Relaxed structures from a DFT study of these cases:
- the reaction La* + F* + CH3SH(g) → La(SCH3)* + HF(g) at a top La atom (originally bonded to 9 F) on LaF3(0001)
- the reaction La(SCH3)* + 2 F* → La vacancy + LaF2(SCH3)(g) at a top La atom (originally bonded to 9 F) on LaF3(0001)
- the reaction La* + 3 F* → La vacancy + LaF3(g) at a top La atom (originally bonded to 9 F) on LaF3(0001)
- the reaction La* + 3 F* + CH3SH(g) → La vacancy + LaF2(SCH3)(g) + HF(g) at a top La atom (originally bonded to 9 F) on LaF3(0001)
- the etch reaction LaF3(s) + CH3SH(g) → LaF2(SCH3)(g) + HF(g) of bulk LaF3 (P-3c1)
- a top La atom (originally bonded to 9 F) carrying 1 SCH3 (the surface has 1 F fewer) on LaF3(0001)

They can include metastable forms and reference structures, such as a clean host or a free molecule. Learned potentials proposed many of the starting structures, and made any amorphous part.

A slab (1 C, 80 F, 3 H, 27 La and 1 S atoms), relaxed in r2SCAN+rVV10 with the first 24 atoms held:
112
Lattice="12.3864 0 0 6.1932 10.727 0 0 0 30" pbc="T T F"
F 9.851 0.834 6.003
F 6.738 0.966 6.004
F 1.99 1.778 6.003
F 3.66 4.408 6.004
F 12.938 4.535 6
F 8.18 5.353 6.004
F 9.845 7.982 6
F 6.738 8.114 6.003
F 14.376 8.937 6
F 10.323 3.577 6.57
F 16.513 7.152 6.57
F 10.322 10.725 6.57
F 0 0 7.025
F 6.193 3.575 7.03
F 12.386 7.151 7.018
La 8.314 2.275 7.205
La 4.007 2.389 7.205
La 12.455 2.486 7.204
La 14.505 5.848 7.205
La 10.198 5.968 7.205
La 6.259 6.062 7.205
La 8.312 9.424 7.204
La 16.392 9.543 7.204
La 12.455 9.638 7.205
F 14.445 3.571 8.009
F 8.255 7.158 8.011
F 14.457 10.725 8.003
F 2.276 0.893 8.406
F 5.845 1.169 8.43
F 10.468 1.523 8.412
F 8.456 4.469 8.41
F 12.022 4.723 8.42
F 4.282 5.086 8.398
F 14.663 8.053 8.411
F 5.834 8.312 8.416
F 10.471 8.672 8.42
F 8.142 2.113 9.621
F 12.653 2.339 9.61
F 3.958 2.617 9.601
F 14.317 5.698 9.583
F 6.473 5.977 9.604
F 10.154 6.201 9.596
F 8.097 9.321 9.625
F 12.695 9.563 9.602
F 16.39 9.792 9.619
F 10.309 3.587 10.406
F 4.121 7.139 10.373
F 10.347 10.723 10.384
La 2.117 1.191 10.829
La 10.29 1.23 10.847
F 6.186 3.568 10.773
La 12.388 4.729 10.843
La 4.081 4.778 10.808
La 8.282 4.79 10.832
F 12.384 7.159 10.782
La 6.175 8.285 10.843
La 10.286 8.362 10.841
La 14.487 8.361 10.831
La 6.214 1.147 10.872
F 6.193 10.716 10.981
F 14.431 3.55 11.243
F 8.252 7.174 11.262
F 14.473 10.716 11.334
F 14.555 6.177 12.017
F 4.265 2.113 12.068
F 12.08 2.47 12.068
F 8.354 2.606 12.096
F 10.479 5.754 12.05
F 5.904 5.945 12.071
F 16.602 9.208 12.075
F 12.121 9.542 12.051
F 8.508 9.775 12.099
F 3.729 4.45 13.161
F 8.17 5.259 13.182
F 10.254 0.897 13.278
F 1.864 1.483 13.273
F 12.665 4.79 13.302
F 10.238 8.091 13.312
F 6.538 8.368 13.282
F 14.263 8.473 13.28
F 6.559 1.057 13.351
F 10.233 3.571 13.681
F 4.187 7.065 13.682
F 4.176 0.073 13.773
F 6.179 3.575 14.203
La 14.575 5.977 14.429
La 8.333 2.319 14.529
La 3.972 2.411 14.466
La 12.229 2.46 14.468
La 10.258 5.839 14.456
La 6.226 6.005 14.489
La 16.549 9.341 14.464
La 8.421 9.607 14.498
La 12.329 9.555 14.451
F 12.382 7.109 14.799
F 6.207 10.707 14.793
F 14.557 10.579 14.954
F 14.326 3.602 15.103
F 8.314 7.22 15.096
F 8.454 4.494 15.573
F 4.257 5.075 15.551
F 2.538 0.891 15.718
F 10.338 1.79 15.725
F 11.677 4.453 15.715
F 15.035 7.901 15.703
F 5.67 8 15.717
F 10.41 9.016 15.746
S 5.964 1.266 16.291
H 4.495 0.17 17.844
C 5.413 0.745 17.947
H 6.182 0.132 18.412
H 5.233 1.623 18.564

A slab (1 C, 80 F, 3 H, 27 La and 1 S atoms), relaxed in r2SCAN+rVV10 with the first 24 atoms held:
112
Lattice="12.3864 0 0 6.1932 10.727 0 0 0 30" pbc="T T F"
F 9.851 0.834 6.003
F 6.738 0.966 6.004
F 1.99 1.778 6.003
F 3.66 4.408 6.004
F 12.938 4.535 6
F 8.18 5.353 6.004
F 9.845 7.982 6
F 6.738 8.114 6.003
F 14.376 8.937 6
F 10.323 3.577 6.57
F 16.513 7.152 6.57
F 10.322 10.725 6.57
F 0 0 7.025
F 6.193 3.575 7.03
F 12.386 7.151 7.018
La 8.314 2.275 7.205
La 4.007 2.389 7.205
La 12.455 2.486 7.204
La 14.505 5.848 7.205
La 10.198 5.968 7.205
La 6.259 6.062 7.205
La 8.312 9.424 7.204
La 16.392 9.543 7.204
La 12.455 9.638 7.205
F 14.447 3.571 8.004
F 8.255 7.158 8.01
F 14.458 10.726 8.012
F 2.279 0.899 8.414
F 5.834 1.168 8.411
F 10.475 1.519 8.416
F 8.458 4.475 8.398
F 12.028 4.728 8.411
F 4.282 5.081 8.43
F 14.661 8.05 8.42
F 5.828 8.309 8.406
F 10.466 8.681 8.42
F 8.13 2.133 9.604
F 12.672 2.362 9.619
F 3.953 2.621 9.623
F 14.318 5.679 9.603
F 6.481 5.987 9.6
F 10.163 6.207 9.583
F 8.085 9.325 9.609
F 12.679 9.556 9.597
F 16.411 9.783 9.624
F 4.144 0.007 10.405
F 10.316 3.587 10.369
F 16.5 7.133 10.38
La 2.115 1.202 10.847
La 6.199 1.159 10.834
La 10.281 1.237 10.842
F 6.19 3.586 10.782
La 12.382 4.727 10.831
La 8.293 4.804 10.807
F 12.394 7.149 10.792
La 6.165 8.3 10.829
La 10.287 8.362 10.843
La 14.485 8.365 10.84
La 4.079 4.775 10.871
F 12.377 0.007 10.983
F 8.244 7.181 11.245
F 14.431 3.564 11.337
F 14.473 10.721 11.261
F 10.452 5.756 12.015
F 4.27 2.189 12.098
F 12.06 2.476 12.074
F 8.396 2.64 12.068
F 5.888 5.983 12.066
F 14.596 6.187 12.051
F 16.594 9.198 12.097
F 12.128 9.507 12.05
F 8.486 9.756 12.066
F 6.663 1.026 13.185
F 8.178 5.265 13.162
F 10.175 0.882 13.283
F 1.838 1.393 13.277
F 12.591 4.875 13.279
F 10.204 8.089 13.3
F 6.54 8.375 13.273
F 14.271 8.543 13.314
F 3.84 4.523 13.36
F 4.167 0.079 13.679
F 10.221 3.567 13.679
F 4.166 7.077 13.771
F 6.205 3.584 14.211
La 10.275 5.843 14.428
La 4.038 2.349 14.53
La 8.288 2.333 14.485
La 12.203 2.448 14.464
La 14.497 6.002 14.452
La 6.289 6.081 14.461
La 16.494 9.358 14.498
La 8.399 9.634 14.466
La 12.312 9.652 14.456
F 12.351 7.179 14.806
F 18.554 10.725 14.799
F 14.271 3.558 14.946
F 8.338 7.244 15.096
F 14.48 10.647 15.096
F 5.846 1.151 15.578
F 8.47 4.5 15.552
F 2.571 0.882 15.723
F 10.289 1.816 15.718
F 11.71 4.48 15.7
F 14.99 7.935 15.746
F 5.694 8.081 15.717
F 10.399 9.113 15.714
S 4.301 4.938 16.297
H 4.09 6.772 17.833
C 4.174 5.693 17.948
H 3.294 5.307 18.458
H 5.06 5.452 18.531

A slab (1 C, 80 F, 3 H, 27 La and 1 S atoms), relaxed in r2SCAN+rVV10 with the first 24 atoms held:
112
Lattice="12.3864 0 0 6.1932 10.727 0 0 0 30" pbc="T T F"
F 9.851 0.834 6.003
F 6.738 0.966 6.004
F 1.99 1.778 6.003
F 3.66 4.408 6.004
F 12.938 4.535 6
F 8.18 5.353 6.004
F 9.845 7.982 6
F 6.738 8.114 6.003
F 14.376 8.937 6
F 10.323 3.577 6.57
F 16.513 7.152 6.57
F 10.322 10.725 6.57
F 0 0 7.025
F 6.193 3.575 7.03
F 12.386 7.151 7.018
La 8.314 2.275 7.205
La 4.007 2.389 7.205
La 12.455 2.486 7.204
La 14.505 5.848 7.205
La 10.198 5.968 7.205
La 6.259 6.062 7.205
La 8.312 9.424 7.204
La 16.392 9.543 7.204
La 12.455 9.638 7.205
F 14.444 3.571 8.009
F 8.254 7.158 8.013
F 14.46 10.726 8.014
F 2.277 0.901 8.409
F 5.843 1.169 8.404
F 10.471 1.517 8.412
F 8.453 4.478 8.397
F 12.031 4.727 8.411
F 4.282 5.081 8.42
F 14.663 8.054 8.416
F 5.83 8.306 8.407
F 10.465 8.678 8.419
F 8.136 2.138 9.605
F 12.656 2.345 9.619
F 3.963 2.616 9.613
F 14.325 5.689 9.604
F 6.471 5.983 9.612
F 10.16 6.201 9.584
F 8.083 9.335 9.616
F 12.679 9.565 9.597
F 16.421 9.779 9.637
F 4.147 0.003 10.393
F 10.318 3.594 10.37
F 16.5 7.129 10.377
La 2.115 1.196 10.84
La 6.204 1.154 10.822
La 10.288 1.242 10.839
F 6.194 3.583 10.773
La 12.388 4.732 10.826
La 8.291 4.802 10.805
F 12.391 7.153 10.757
La 6.167 8.29 10.838
La 10.288 8.363 10.842
La 14.486 8.363 10.84
La 4.081 4.776 10.861
F 12.376 0 11.01
F 8.249 7.18 11.227
F 14.425 3.557 11.285
F 14.484 10.721 11.25
F 10.483 5.766 12.026
F 4.285 2.169 12.081
F 12.05 2.475 12.079
F 8.401 2.654 12.074
F 5.866 5.97 12.103
F 14.569 6.215 12.069
F 16.613 9.142 12.126
F 12.123 9.495 12.055
F 8.497 9.781 12.08
F 6.689 1.007 13.169
F 8.195 5.318 13.154
F 10.16 0.872 13.283
F 1.864 1.457 13.278
F 3.716 4.475 13.273
F 12.622 4.817 13.286
F 10.172 8.095 13.301
F 6.586 8.333 13.27
F 14.293 8.588 13.294
F 4.189 0.095 13.704
F 10.211 3.582 13.701
F 4.175 6.999 13.905
F 6.199 3.6 14.145
La 10.274 5.859 14.428
La 8.278 2.32 14.485
La 4.036 2.396 14.494
La 12.205 2.459 14.465
La 14.47 5.969 14.485
La 6.341 6.059 14.514
La 16.493 9.341 14.512
La 8.414 9.637 14.479
La 12.341 9.663 14.458
F 12.344 7.178 14.732
F 12.371 0.012 14.758
F 14.275 3.555 15.064
F 8.373 7.252 15.144
F 14.494 10.661 15.12
F 8.386 4.519 15.539
F 5.909 1.237 15.558
F 2.591 0.89 15.721
F 10.294 1.837 15.719
F 11.722 4.515 15.702
F 14.904 7.973 15.708
F 5.751 8.128 15.697
F 10.438 9.119 15.718
S 4.277 5.047 16.387
H 5.039 2.887 17.257
H 3.253 3.014 17.257
C 4.189 3.552 17.431
H 4.208 3.849 18.477

A slab (1 C, 80 F, 3 H, 27 La and 1 S atoms), relaxed in r2SCAN+rVV10 with the first 24 atoms held:
112
Lattice="12.3864 0 0 6.1932 10.727 0 0 0 30" pbc="T T F"
F 9.851 0.834 6.003
F 6.738 0.966 6.004
F 1.99 1.778 6.003
F 3.66 4.408 6.004
F 12.938 4.535 6
F 8.18 5.353 6.004
F 9.845 7.982 6
F 6.738 8.114 6.003
F 14.376 8.937 6
F 10.323 3.577 6.57
F 16.513 7.152 6.57
F 10.322 10.725 6.57
F 0 0 7.025
F 6.193 3.575 7.03
F 12.386 7.151 7.018
La 8.314 2.275 7.205
La 4.007 2.389 7.205
La 12.455 2.486 7.204
La 14.505 5.848 7.205
La 10.198 5.968 7.205
La 6.259 6.062 7.205
La 8.312 9.424 7.204
La 16.392 9.543 7.204
La 12.455 9.638 7.205
F 8.265 -0.001 8.016
F 14.445 3.572 8.011
F 8.255 7.156 8.014
F 2.277 0.902 8.409
F 5.841 1.164 8.405
F 10.469 1.516 8.411
F 8.458 4.479 8.399
F 12.032 4.727 8.409
F 4.278 5.085 8.421
F 14.663 8.055 8.413
F 5.832 8.305 8.407
F 10.464 8.678 8.417
F 8.127 2.142 9.606
F 12.658 2.347 9.615
F 3.972 2.621 9.612
F 14.312 5.702 9.606
F 6.472 5.973 9.612
F 10.175 6.206 9.588
F 8.085 9.329 9.613
F 12.675 9.549 9.599
F 16.417 9.781 9.633
F 4.141 0.005 10.382
F 10.32 3.589 10.359
F 4.118 7.132 10.366
La 2.113 1.2 10.839
La 6.199 1.151 10.825
La 10.287 1.239 10.837
F 6.195 3.583 10.816
La 12.383 4.73 10.826
La 8.296 4.799 10.808
F 12.39 7.154 10.818
La 6.17 8.29 10.836
La 10.287 8.369 10.842
La 14.49 8.361 10.839
La 4.082 4.782 10.864
F 12.376 -0.001 10.998
F 8.252 7.173 11.237
F 14.428 3.564 11.286
F 14.477 10.722 11.255
F 10.462 5.738 12.03
F 4.273 2.16 12.078
F 12.058 2.471 12.074
F 8.418 2.648 12.072
F 5.862 5.982 12.102
F 14.604 6.212 12.071
F 16.612 9.15 12.119
F 12.108 9.529 12.056
F 8.489 9.779 12.076
F 6.66 1.054 13.186
F 8.17 5.262 13.172
F 10.161 0.873 13.274
F 1.867 1.465 13.271
F 3.767 4.477 13.288
F 12.638 4.82 13.277
F 10.171 8.082 13.29
F 6.582 8.334 13.262
F 14.282 8.596 13.284
F 4.167 0.08 13.696
F 10.237 3.576 13.694
F 4.169 7.026 13.892
F 6.196 3.594 14.292
La 10.274 5.852 14.433
La 8.308 2.335 14.479
La 4.037 2.368 14.489
La 12.23 2.462 14.464
La 14.478 5.977 14.487
La 6.311 6.069 14.513
La 16.486 9.362 14.507
La 8.402 9.621 14.478
La 12.331 9.664 14.462
F 12.373 0.015 14.736
F 12.345 7.176 14.736
F 14.307 3.563 15.059
F 8.358 7.235 15.13
F 14.486 10.682 15.107
F 5.844 1.156 15.582
F 8.468 4.501 15.564
F 2.566 0.886 15.712
F 10.317 1.822 15.709
F 11.748 4.514 15.693
F 14.898 7.997 15.698
F 5.752 8.149 15.687
F 10.42 9.095 15.708
S 4.255 5.163 16.443
H 5.104 2.956 17.106
H 3.312 3.036 17.186
C 4.244 3.585 17.357
H 4.3 3.796 18.423

A molecule (1 C, 2 F, 3 H, 1 La and 1 S atoms), relaxed in r2SCAN+rVV10:
8
pbc="F F F"
La -0.231 1.742 -0.376
F -1.385 0.846 -1.886
F 0.62 3.596 -0.857
S 1.34 -0.015 0.926
C 0.109 -1.327 0.601
H -0.236 -1.749 1.543
H -0.776 -0.977 0.049
H 0.558 -2.116 0.001

A molecule (1 C, 2 F, 3 H, 1 La and 1 S atoms), relaxed in r2SCAN+rVV10:
8
pbc="F F F"
La -1.491 0.754 0.852
F -0.179 1.363 2.366
F -2.16 -1.207 1.16
S -0.292 0.967 -1.551
C 0.842 -0.263 -0.829
H 1.853 0.138 -0.777
H 0.591 -0.577 0.204
H 0.836 -1.175 -1.423
